Relaxed structures: CuAu(101) on GeO2(0001) (quartz structure)

The metal film is strained to fit the substrate, and the learned potential PET-MAD placed it. DFT then relaxed the substrate's upper half and the film's two nearest planes, with the rest of the film rigid.

The interface (40 Au, 40 Cu, 54 Ge and 108 O atoms), relaxed in r2SCAN+rVV10:
242
Lattice="-7.3856 4.2641 0 -7.3856 -12.7923 0 0 0 35.1118" pbc="T T F"
O -11.883 -7.739 5.5
O -6.959 -7.739 5.5
O -9.421 -3.475 5.5
O -4.497 -3.475 5.5
O -6.959 0.789 5.5
O -2.035 0.789 5.5
O -6.889 -10.548 5.597
O -9.351 -6.284 5.597
O -4.427 -6.284 5.597
O -6.889 -2.02 5.597
O -1.965 -2.02 5.597
O -4.427 2.245 5.597
O -9.378 -9.093 5.665
O -11.84 -4.829 5.665
O -6.916 -4.829 5.665
O -9.378 -0.565 5.665
O -4.455 -0.565 5.665
O -6.916 3.699 5.665
Ge -11.033 -9.1 6.151
Ge -6.109 -9.1 6.151
Ge -13.464 -7.676 6.218
Ge -8.541 -7.676 6.218
Ge -8.571 -4.836 6.151
Ge -3.647 -4.836 6.151
Ge -11.003 -3.411 6.218
Ge -6.079 -3.412 6.218
Ge -6.109 -0.572 6.151
Ge -1.185 -0.572 6.151
Ge -8.541 0.853 6.218
Ge -3.617 0.853 6.218
O -11.05 -9.071 7.902
O -6.127 -9.071 7.902
O -8.588 -4.806 7.902
O -3.665 -4.806 7.902
O -6.127 -0.542 7.902
O -1.203 -0.542 7.902
O -13.405 -7.591 7.98
O -8.482 -7.591 7.98
O -10.943 -3.327 7.98
O -6.02 -3.327 7.98
O -8.482 0.937 7.98
O -3.558 0.937 7.98
Ge -12.414 -8.69 8.916
Ge -7.49 -8.69 8.916
Ge -9.952 -4.426 8.916
Ge -5.029 -4.426 8.916
Ge -7.49 -0.162 8.916
Ge -2.567 -0.162 8.916
O -8.536 -10.022 9.336
O -10.998 -5.758 9.336
O -6.074 -5.758 9.336
O -8.536 -1.494 9.336
O -3.612 -1.494 9.336
O -6.074 2.77 9.336
O -11.721 -8.183 10.434
O -6.797 -8.183 10.434
O -9.259 -3.919 10.434
O -4.335 -3.919 10.434
O -6.797 0.345 10.434
O -1.874 0.345 10.434
Ge -8.492 -10.935 10.822
Ge -10.954 -6.671 10.822
Ge -6.03 -6.671 10.822
Ge -8.492 -2.407 10.822
Ge -3.568 -2.407 10.822
Ge -6.03 1.857 10.822
O -6.831 -11.151 11.302
O -9.293 -6.887 11.302
O -4.37 -6.887 11.302
O -6.831 -2.623 11.302
O -1.908 -2.623 11.302
O -4.37 1.641 11.302
O -9.293 -10.2 12.193
O -11.755 -5.936 12.193
O -6.832 -5.936 12.193
O -9.293 -1.672 12.193
O -4.37 -1.672 12.193
O -6.832 2.592 12.193
Ge -10.948 -10.434 12.684
Ge -6.024 -10.434 12.684
Ge -8.486 -6.17 12.684
Ge -3.562 -6.17 12.684
Ge -6.024 -1.906 12.684
Ge -1.101 -1.906 12.684
O -11.502 -8.878 13.243
O -6.579 -8.878 13.244
O -9.046 -4.616 13.243
O -4.128 -4.618 13.239
O -6.587 -0.353 13.241
O -1.658 -0.35 13.24
O -13.615 -7.243 14.055
O -8.691 -7.243 14.055
O -11.153 -2.978 14.056
O -6.232 -2.98 14.055
O -8.694 1.284 14.055
O -3.77 1.285 14.055
Ge -12.587 -8.546 14.578
Ge -7.662 -8.545 14.58
Ge -10.127 -4.283 14.58
Ge -5.209 -4.288 14.577
Ge -7.67 -0.023 14.577
Ge -2.743 -0.021 14.575
O -8.588 -9.968 14.98
O -11.056 -5.702 14.99
O -6.138 -5.704 14.994
O -8.598 -1.44 14.99
O -3.669 -1.442 14.976
O -6.129 2.825 14.977
O -11.822 -8.104 16.082
O -6.898 -8.105 16.085
O -4.428 -3.85 16.073
O -9.354 -3.845 16.081
O -6.893 0.418 16.075
O -1.972 0.42 16.076
Ge -8.715 -10.806 16.503
Ge -11.182 -6.537 16.515
Ge -6.26 -6.538 16.521
Ge -8.717 -2.278 16.515
Ge -3.788 -2.283 16.498
Ge -6.251 1.985 16.498
O -4.815 1.664 17.448
O -7.284 -11.129 17.46
O -9.724 -9.823 17.528
O -9.754 -6.856 17.478
O -4.832 -6.854 17.486
O -12.19 -5.555 17.543
O -7.287 -2.593 17.476
O -2.353 -2.6 17.45
O -9.731 -1.306 17.545
O -4.804 -1.31 17.525
O -7.261 2.962 17.526
O -7.269 -5.559 17.55
Ge -7.349 -11.268 19.213
Ge -9.818 -6.999 19.231
Ge -4.895 -6.992 19.24
Ge -7.351 -2.725 19.231
Ge -2.42 -2.731 19.205
Ge -4.881 1.526 19.202
Ge -9.793 -9.87 19.276
Ge -12.261 -5.6 19.291
Ge -7.341 -5.597 19.299
Ge -9.799 -1.336 19.294
Ge -4.867 -1.343 19.274
Ge -7.325 2.918 19.275
O -3.256 -4.16 19.744
O -5.712 0.092 19.736
O -10.636 -8.442 19.76
O -5.718 -8.433 19.767
O -13.115 -7.023 19.814
O -8.195 -7.018 19.826
O -8.182 -4.161 19.762
O -10.656 -2.752 19.83
O -5.725 -2.755 19.818
O -0.784 0.086 19.751
O -8.184 1.502 19.804
O -3.261 1.5 19.802
O -3.265 -1.397 19.95
O -8.2 -9.946 19.97
O -10.673 -5.683 19.997
O -5.75 -5.673 20.003
O -8.202 -1.398 19.984
O -5.727 2.854 19.955
Cu -8.77 -10.788 22.947
Au -6.181 -10.614 22.939
Cu -12.502 -8.718 22.93
Au -9.917 -8.464 22.934
Cu -7.328 -8.281 22.936
Au -4.739 -8.044 22.943
Cu -10.986 -6.103 22.923
Au -8.405 -5.919 22.946
Cu -5.827 -5.696 22.902
Au -3.251 -5.489 22.947
Cu -9.535 -3.577 22.941
Cu -4.354 -3.133 22.947
Au -1.759 -2.945 22.94
Cu -8.058 -1.029 22.896
Au -5.48 -0.792 22.936
Cu -2.898 -0.617 22.914
Au -0.317 -0.362 22.933
Au -3.966 1.746 22.936
Au -6.943 -3.365 22.95
Cu -6.56 1.572 22.955
Cu -6.945 -11.884 25.145
Cu -10.635 -9.754 25.146
Au -11.741 -7.409 25.149
Cu -9.159 -7.197 25.149
Cu -1.031 -1.654 25.147
Cu -4.731 0.483 25.147
Au -2.143 0.688 25.15
Au -8.048 -9.54 25.172
Cu -5.468 -9.326 25.153
Au -6.57 -6.98 25.15
Cu -3.987 -6.772 25.156
Au -10.265 -4.853 25.165
Cu -7.686 -4.635 25.16
Au -5.097 -4.43 25.157
Cu -2.516 -4.206 25.155
Au -8.785 -2.287 25.156
Cu -6.2 -2.08 25.153
Au -3.615 -1.861 25.165
Au -7.314 0.259 25.151
Au -5.831 2.828 25.173
Cu -8.72 -10.859 27.352
Cu -12.412 -8.727 27.352
Au -9.827 -8.514 27.352
Cu -7.242 -8.301 27.352
Au -13.52 -6.382 27.352
Cu -10.935 -6.168 27.352
Au -8.35 -5.955 27.352
Cu -5.765 -5.742 27.352
Au -12.043 -3.823 27.352
Cu -9.458 -3.61 27.352
Au -6.873 -3.397 27.352
Cu -4.288 -3.184 27.352
Au -10.566 -1.265 27.352
Cu -7.981 -1.052 27.352
Au -5.396 -0.839 27.352
Cu -2.811 -0.625 27.352
Au -9.089 1.294 27.352
Cu -6.504 1.507 27.352
Au -3.919 1.72 27.352
Au -7.612 3.852 27.352
Cu -10.172 -10.02 29.568
Au -7.587 -9.807 29.568
Cu -13.865 -7.888 29.568
Au -11.28 -7.675 29.568
Cu -8.695 -7.462 29.568
Au -6.11 -7.249 29.568
Cu -12.388 -5.33 29.568
Au -9.803 -5.116 29.568
Cu -7.218 -4.903 29.568
Au -4.633 -4.69 29.568
Cu -10.911 -2.771 29.568
Au -8.326 -2.558 29.568
Cu -5.741 -2.345 29.568
Au -3.156 -2.132 29.568
Cu -9.434 -0.213 29.568
Au -6.849 0 29.568
Cu -4.264 0.214 29.568
Au -1.679 0.427 29.568
Cu -7.957 2.346 29.568
Au -5.372 2.559 29.568

The strained film alone (40 Au and 40 Cu atoms), relaxed in r2SCAN+rVV10:
80
Lattice="-7.3856 4.2641 0 -7.3856 -12.7923 0 0 0 35.1118" pbc="T T F"
Cu -8.77 -10.788 22.947
Au -6.181 -10.614 22.939
Cu -12.502 -8.718 22.93
Au -9.917 -8.464 22.934
Cu -7.328 -8.281 22.936
Au -4.739 -8.044 22.943
Cu -10.986 -6.103 22.923
Au -8.405 -5.919 22.946
Cu -5.827 -5.696 22.902
Au -3.251 -5.489 22.947
Cu -9.535 -3.577 22.941
Cu -4.354 -3.133 22.947
Au -1.759 -2.945 22.94
Cu -8.058 -1.029 22.896
Au -5.48 -0.792 22.936
Cu -2.898 -0.617 22.914
Au -0.317 -0.362 22.933
Au -3.966 1.746 22.936
Au -6.943 -3.365 22.95
Cu -6.56 1.572 22.955
Cu -6.945 -11.884 25.145
Cu -10.635 -9.754 25.146
Au -11.741 -7.409 25.149
Cu -9.159 -7.197 25.149
Cu -1.031 -1.654 25.147
Cu -4.731 0.483 25.147
Au -2.143 0.688 25.15
Au -8.048 -9.54 25.172
Cu -5.468 -9.326 25.153
Au -6.57 -6.98 25.15
Cu -3.987 -6.772 25.156
Au -10.265 -4.853 25.165
Cu -7.686 -4.635 25.16
Au -5.097 -4.43 25.157
Cu -2.516 -4.206 25.155
Au -8.785 -2.287 25.156
Cu -6.2 -2.08 25.153
Au -3.615 -1.861 25.165
Au -7.314 0.259 25.151
Au -5.831 2.828 25.173
Cu -8.72 -10.859 27.352
Cu -12.412 -8.727 27.352
Au -9.827 -8.514 27.352
Cu -7.242 -8.301 27.352
Au -13.52 -6.382 27.352
Cu -10.935 -6.168 27.352
Au -8.35 -5.955 27.352
Cu -5.765 -5.742 27.352
Au -12.043 -3.823 27.352
Cu -9.458 -3.61 27.352
Au -6.873 -3.397 27.352
Cu -4.288 -3.184 27.352
Au -10.566 -1.265 27.352
Cu -7.981 -1.052 27.352
Au -5.396 -0.839 27.352
Cu -2.811 -0.625 27.352
Au -9.089 1.294 27.352
Cu -6.504 1.507 27.352
Au -3.919 1.72 27.352
Au -7.612 3.852 27.352
Cu -10.172 -10.02 29.568
Au -7.587 -9.807 29.568
Cu -13.865 -7.888 29.568
Au -11.28 -7.675 29.568
Cu -8.695 -7.462 29.568
Au -6.11 -7.249 29.568
Cu -12.388 -5.33 29.568
Au -9.803 -5.116 29.568
Cu -7.218 -4.903 29.568
Au -4.633 -4.69 29.568
Cu -10.911 -2.771 29.568
Au -8.326 -2.558 29.568
Cu -5.741 -2.345 29.568
Au -3.156 -2.132 29.568
Cu -9.434 -0.213 29.568
Au -6.849 0 29.568
Cu -4.264 0.214 29.568
Au -1.679 0.427 29.568
Cu -7.957 2.346 29.568
Au -5.372 2.559 29.568

The substrate's slab alone (54 Ge and 108 O atoms), relaxed in r2SCAN+rVV10:
162
Lattice="-7.3856 4.2641 0 -7.3856 -12.7923 0 0 0 35.1118" pbc="T T F"
O -11.883 -7.739 5.5
O -6.959 -7.739 5.5
O -9.421 -3.475 5.5
O -4.497 -3.475 5.5
O -6.959 0.789 5.5
O -2.035 0.789 5.5
O -6.889 -10.548 5.597
O -9.351 -6.284 5.597
O -4.427 -6.284 5.597
O -6.889 -2.02 5.597
O -1.965 -2.02 5.597
O -4.427 2.245 5.597
O -9.378 -9.093 5.665
O -11.84 -4.829 5.665
O -6.916 -4.829 5.665
O -9.378 -0.565 5.665
O -4.455 -0.565 5.665
O -6.916 3.699 5.665
Ge -11.033 -9.1 6.151
Ge -6.109 -9.1 6.151
Ge -13.464 -7.676 6.218
Ge -8.541 -7.676 6.218
Ge -8.571 -4.836 6.151
Ge -3.647 -4.836 6.151
Ge -11.003 -3.411 6.218
Ge -6.079 -3.412 6.218
Ge -6.109 -0.572 6.151
Ge -1.185 -0.572 6.151
Ge -8.541 0.853 6.218
Ge -3.617 0.853 6.218
O -11.05 -9.071 7.902
O -6.127 -9.071 7.902
O -8.588 -4.806 7.902
O -3.665 -4.806 7.902
O -6.127 -0.542 7.902
O -1.203 -0.542 7.902
O -13.405 -7.591 7.98
O -8.482 -7.591 7.98
O -10.943 -3.327 7.98
O -6.02 -3.327 7.98
O -8.482 0.937 7.98
O -3.558 0.937 7.98
Ge -12.414 -8.69 8.916
Ge -7.49 -8.69 8.916
Ge -9.952 -4.426 8.916
Ge -5.029 -4.426 8.916
Ge -7.49 -0.162 8.916
Ge -2.567 -0.162 8.916
O -8.536 -10.022 9.336
O -10.998 -5.758 9.336
O -6.074 -5.758 9.336
O -8.536 -1.494 9.336
O -3.612 -1.494 9.336
O -6.074 2.77 9.336
O -11.721 -8.183 10.434
O -6.797 -8.183 10.434
O -9.259 -3.919 10.434
O -4.335 -3.919 10.434
O -6.797 0.345 10.434
O -1.874 0.345 10.434
Ge -8.492 -10.935 10.822
Ge -10.954 -6.671 10.822
Ge -6.03 -6.671 10.822
Ge -8.492 -2.407 10.822
Ge -3.568 -2.407 10.822
Ge -6.03 1.857 10.822
O -6.831 -11.151 11.302
O -9.293 -6.887 11.302
O -4.37 -6.887 11.302
O -6.831 -2.623 11.302
O -1.908 -2.623 11.302
O -4.37 1.641 11.302
O -9.293 -10.2 12.193
O -11.755 -5.936 12.193
O -6.832 -5.936 12.193
O -9.293 -1.672 12.193
O -4.37 -1.672 12.193
O -6.832 2.592 12.193
Ge -10.948 -10.434 12.684
Ge -6.024 -10.434 12.684
Ge -8.486 -6.17 12.684
Ge -3.562 -6.17 12.684
Ge -6.024 -1.906 12.684
Ge -1.101 -1.906 12.684
O -11.5 -8.871 13.228
O -6.576 -8.871 13.228
O -9.038 -4.607 13.228
O -4.114 -4.607 13.228
O -6.576 -0.343 13.228
O -1.653 -0.343 13.228
O -13.618 -7.241 14.056
O -8.694 -7.241 14.056
O -11.156 -2.977 14.056
O -6.233 -2.977 14.056
O -8.694 1.287 14.056
O -3.771 1.287 14.056
Ge -12.591 -8.551 14.562
Ge -7.667 -8.551 14.562
Ge -10.129 -4.287 14.562
Ge -5.205 -4.287 14.562
Ge -7.667 -0.023 14.562
Ge -2.743 -0.023 14.562
O -8.586 -9.981 14.946
O -11.048 -5.717 14.946
O -6.124 -5.717 14.946
O -8.586 -1.453 14.946
O -3.662 -1.453 14.946
O -6.124 2.812 14.946
O -11.809 -8.122 16.061
O -6.885 -8.122 16.061
O -9.347 -3.858 16.061
O -4.423 -3.858 16.06
O -6.885 0.406 16.061
O -1.961 0.406 16.06
Ge -8.698 -10.818 16.47
Ge -11.16 -6.554 16.47
Ge -6.236 -6.554 16.47
Ge -8.698 -2.29 16.47
Ge -3.774 -2.29 16.47
Ge -6.236 1.974 16.47
O -7.255 -11.132 17.41
O -9.717 -6.868 17.41
O -4.793 -6.868 17.41
O -7.255 -2.604 17.41
O -2.331 -2.604 17.41
O -4.793 1.66 17.41
O -9.709 -9.825 17.482
O -12.171 -5.561 17.482
O -7.247 -5.561 17.482
O -9.709 -1.297 17.482
O -4.785 -1.297 17.482
O -7.247 2.967 17.482
Ge -7.301 -11.231 19.169
Ge -9.75 -9.837 19.231
Ge -9.763 -6.967 19.169
Ge -4.839 -6.967 19.169
Ge -12.211 -5.573 19.231
Ge -7.288 -5.573 19.231
Ge -7.301 -2.703 19.169
Ge -2.377 -2.703 19.169
Ge -9.75 -1.308 19.231
Ge -4.826 -1.308 19.231
Ge -4.839 1.561 19.169
Ge -7.288 2.956 19.231
O -10.571 -8.402 19.721
O -5.647 -8.402 19.721
O -8.109 -4.138 19.721
O -3.186 -4.138 19.721
O -5.647 0.127 19.721
O -0.724 0.127 19.721
O -13.075 -6.972 19.785
O -8.151 -6.972 19.785
O -10.613 -2.708 19.785
O -5.689 -2.708 19.785
O -8.151 1.556 19.785
O -3.227 1.556 19.785
O -8.149 -9.896 19.889
O -10.611 -5.632 19.889
O -5.687 -5.632 19.889
O -8.149 -1.368 19.889
O -3.225 -1.368 19.889
O -5.687 2.896 19.889

The strained film alone (40 Au and 40 Cu atoms), relaxed in r2SCAN+rVV10:
80
Lattice="-7.3856 4.2641 0 -7.3856 -12.7923 0 0 0 35.1118" pbc="T T F"
Au -9.577 -8.625 22.125
Au -13.27 -6.492 22.125
Au -8.1 -6.066 22.125
Au -11.793 -3.934 22.125
Au -6.623 -3.508 22.125
Au -10.315 -1.376 22.125
Au -5.146 -0.949 22.125
Au -8.838 1.183 22.125
Au -3.668 1.609 22.125
Au -7.361 3.741 22.125
Cu -8.476 -10.966 22.174
Cu -12.169 -8.834 22.174
Cu -6.999 -8.407 22.174
Cu -10.691 -6.275 22.174
Cu -5.522 -5.849 22.174
Cu -9.214 -3.717 22.174
Cu -4.044 -3.29 22.174
Cu -7.737 -1.158 22.174
Cu -2.567 -0.732 22.174
Cu -6.26 1.4 22.174
Cu -10.227 -9.953 24.341
Cu -13.92 -7.821 24.341
Cu -8.75 -7.394 24.341
Cu -12.443 -5.262 24.341
Cu -7.273 -4.836 24.341
Cu -10.966 -2.704 24.341
Cu -5.796 -2.277 24.341
Cu -9.489 -0.145 24.341
Cu -4.319 0.281 24.341
Cu -8.012 2.413 24.341
Au -7.643 -9.739 24.381
Au -11.336 -7.607 24.381
Au -6.166 -7.18 24.381
Au -9.859 -5.048 24.381
Au -4.689 -4.622 24.381
Au -8.382 -2.49 24.381
Au -3.212 -2.063 24.381
Au -6.905 0.069 24.381
Au -1.735 0.495 24.381
Au -5.428 2.627 24.381
Cu -8.318 -11.051 26.558
Cu -12.011 -8.919 26.558
Au -9.426 -8.706 26.559
Cu -6.841 -8.493 26.558
Au -13.119 -6.574 26.559
Cu -10.534 -6.361 26.558
Au -7.949 -6.148 26.559
Cu -5.364 -5.934 26.558
Au -11.642 -4.016 26.559
Cu -9.057 -3.802 26.558
Au -6.472 -3.589 26.559
Cu -3.887 -3.376 26.558
Au -10.165 -1.457 26.559
Cu -7.58 -1.244 26.558
Au -4.995 -1.031 26.559
Cu -2.41 -0.818 26.558
Au -8.688 1.101 26.559
Cu -6.103 1.315 26.558
Au -3.518 1.528 26.559
Au -7.21 3.66 26.559
Cu -9.771 -10.213 28.774
Au -7.186 -9.999 28.775
Cu -13.464 -8.08 28.774
Au -10.879 -7.867 28.775
Cu -8.294 -7.654 28.774
Au -5.709 -7.441 28.775
Cu -11.987 -5.522 28.774
Au -9.402 -5.309 28.775
Cu -6.817 -5.096 28.774
Au -4.232 -4.882 28.775
Cu -10.51 -2.964 28.774
Au -7.925 -2.75 28.775
Cu -5.34 -2.537 28.774
Au -2.755 -2.324 28.775
Cu -9.033 -0.405 28.774
Au -6.448 -0.192 28.775
Cu -3.863 0.021 28.774
Au -1.278 0.235 28.775
Cu -7.555 2.153 28.774
Au -4.971 2.367 28.775
